Relaxed structures: Pb(001) on HfSiO4(100) (zircon structure)

The metal film is strained to fit the substrate, and the learned potential PET-MAD placed it. DFT then relaxed the substrate's upper half and the film's two nearest planes, with the rest of the film rigid.

The strained film alone (40 Pb atoms), relaxed in r2SCAN+rVV10:
40
Lattice="0 6.5666 0 -17.8924 0 0 0 0 30.6294" pbc="T T F"
Pb -15.807 1.599 16.983
Pb -12.173 1.599 17.006
Pb -8.614 1.6 16.974
Pb -5.108 1.601 16.968
Pb -1.353 1.6 16.969
Pb -15.802 4.882 16.982
Pb -12.134 4.883 17.003
Pb -8.589 4.883 16.973
Pb -5.128 4.884 16.969
Pb -1.364 4.883 16.973
Pb -13.989 3.244 19.348
Pb -3.234 3.241 19.288
Pb -13.99 6.519 19.349
Pb -3.234 6.524 19.289
Pb -17.541 3.24 19.396
Pb -10.379 3.239 19.375
Pb -6.833 3.239 19.38
Pb -17.54 6.525 19.397
Pb -10.379 6.525 19.375
Pb -6.833 6.526 19.38
Pb -15.768 1.601 22.143
Pb -12.19 1.601 22.143
Pb -8.611 1.601 22.143
Pb -5.033 1.601 22.143
Pb -1.454 1.601 22.143
Pb -15.768 4.884 22.143
Pb -12.19 4.884 22.143
Pb -8.611 4.884 22.143
Pb -5.033 4.884 22.143
Pb -1.454 4.884 22.143
Pb -17.558 3.243 24.619
Pb -13.979 3.243 24.619
Pb -10.401 3.243 24.619
Pb -6.822 3.243 24.619
Pb -3.244 3.243 24.619
Pb -17.558 6.526 24.619
Pb -13.979 6.526 24.619
Pb -10.401 6.526 24.619
Pb -6.822 6.526 24.619
Pb -3.244 6.526 24.619

The substrate's slab alone (18 Hf, 72 O and 18 Si atoms), relaxed in r2SCAN+rVV10:
108
Lattice="0 6.5666 0 -17.8924 0 0 0 0 30.6294" pbc="T T F"
O -15.412 1.641 5.5
O -9.448 1.641 5.5
O -3.484 1.641 5.5
O -14.409 4.925 5.5
O -8.445 4.925 5.5
O -2.481 4.925 5.5
O -13.055 0.458 6.553
O -7.09 0.458 6.553
O -1.126 0.458 6.553
Si -14.203 1.642 6.557
Si -8.239 1.642 6.557
Si -2.275 1.642 6.557
O -13.055 2.825 6.553
O -7.09 2.825 6.553
O -1.126 2.825 6.553
O -16.767 3.742 6.553
O -10.803 3.742 6.553
O -4.839 3.742 6.553
Si -15.618 4.925 6.557
Si -9.654 4.925 6.557
Si -3.69 4.925 6.557
O -16.767 6.108 6.553
O -10.803 6.108 6.553
O -4.838 6.108 6.553
Hf -17.085 1.642 6.723
Hf -11.121 1.642 6.723
Hf -5.156 1.642 6.723
Hf -12.737 4.925 6.723
Hf -6.773 4.925 6.723
Hf -0.808 4.925 6.723
O -15.188 1.642 7.901
O -9.224 1.642 7.901
O -3.259 1.642 7.901
O -14.633 4.925 7.901
O -8.669 4.925 7.901
O -2.705 4.925 7.901
O -17.546 1.642 8.747
O -11.582 1.642 8.747
O -5.618 1.642 8.747
O -12.275 4.925 8.747
O -6.311 4.925 8.747
O -0.346 4.925 8.747
O -13.748 0.427 9.956
O -7.784 0.427 9.956
O -1.82 0.427 9.956
Hf -15.656 1.642 9.956
Si -12.674 1.642 9.956
Hf -9.692 1.642 9.956
Si -6.71 1.642 9.956
Hf -3.728 1.642 9.956
Si -0.745 1.642 9.956
O -13.748 2.856 9.956
O -7.784 2.856 9.956
O -1.82 2.856 9.956
O -16.073 3.711 9.956
O -10.108 3.711 9.956
O -4.144 3.711 9.956
Si -17.147 4.925 9.956
Hf -14.165 4.925 9.956
Si -11.183 4.925 9.956
Hf -8.201 4.925 9.956
Si -5.218 4.925 9.956
Hf -2.236 4.925 9.956
O -16.073 6.139 9.956
O -10.108 6.139 9.956
O -4.144 6.139 9.956
O -17.546 1.642 11.165
O -11.582 1.642 11.165
O -5.618 1.642 11.165
O -12.275 4.925 11.165
O -6.311 4.925 11.165
O -0.347 4.925 11.165
O -15.188 1.642 12.011
O -9.223 1.642 12.011
O -3.259 1.642 12.011
O -14.634 4.925 12.011
O -8.67 4.925 12.011
O -2.705 4.925 12.011
Hf -17.085 1.642 13.189
Hf -11.121 1.642 13.189
Hf -5.157 1.642 13.189
Hf -12.737 4.925 13.189
Hf -6.773 4.925 13.189
Hf -0.808 4.925 13.189
O -13.055 0.459 13.359
O -7.091 0.459 13.359
O -1.126 0.459 13.359
Si -14.204 1.642 13.354
Si -8.239 1.642 13.354
Si -2.275 1.642 13.354
O -13.055 2.825 13.358
O -7.091 2.825 13.358
O -1.126 2.825 13.358
O -16.767 3.742 13.358
O -10.803 3.742 13.358
O -4.839 3.742 13.358
Si -15.618 4.925 13.354
Si -9.654 4.925 13.354
Si -3.69 4.925 13.354
O -16.767 6.108 13.358
O -10.803 6.108 13.358
O -4.839 6.108 13.358
O -15.412 1.642 14.411
O -9.448 1.642 14.411
O -3.484 1.642 14.411
O -14.41 4.925 14.411
O -8.446 4.925 14.411
O -2.481 4.925 14.411

The strained film alone (40 Pb atoms), relaxed in r2SCAN+rVV10:
40
Lattice="0 6.5666 0 -17.8924 0 0 0 0 30.6294" pbc="T T F"
Pb -15.76 1.619 16.472
Pb -12.182 1.619 16.472
Pb -8.603 1.619 16.472
Pb -5.025 1.619 16.472
Pb -1.446 1.619 16.472
Pb -15.76 4.903 16.472
Pb -12.182 4.903 16.472
Pb -8.603 4.903 16.472
Pb -5.025 4.903 16.472
Pb -1.446 4.903 16.472
Pb -17.55 3.26 18.859
Pb -13.972 3.26 18.859
Pb -10.393 3.26 18.859
Pb -6.815 3.26 18.859
Pb -3.236 3.26 18.859
Pb -17.55 6.544 18.859
Pb -13.972 6.544 18.859
Pb -10.393 6.544 18.859
Pb -6.815 6.544 18.859
Pb -3.236 6.544 18.859
Pb -15.76 1.623 21.66
Pb -12.182 1.623 21.66
Pb -8.603 1.623 21.66
Pb -5.025 1.623 21.66
Pb -1.446 1.623 21.66
Pb -15.76 4.907 21.66
Pb -12.182 4.907 21.66
Pb -8.603 4.907 21.66
Pb -5.025 4.907 21.66
Pb -1.446 4.907 21.66
Pb -17.549 3.265 24.136
Pb -13.971 3.265 24.136
Pb -10.393 3.265 24.136
Pb -6.814 3.265 24.136
Pb -3.236 3.265 24.136
Pb -17.549 6.548 24.136
Pb -13.971 6.548 24.136
Pb -10.393 6.548 24.136
Pb -6.814 6.548 24.136
Pb -3.236 6.548 24.136
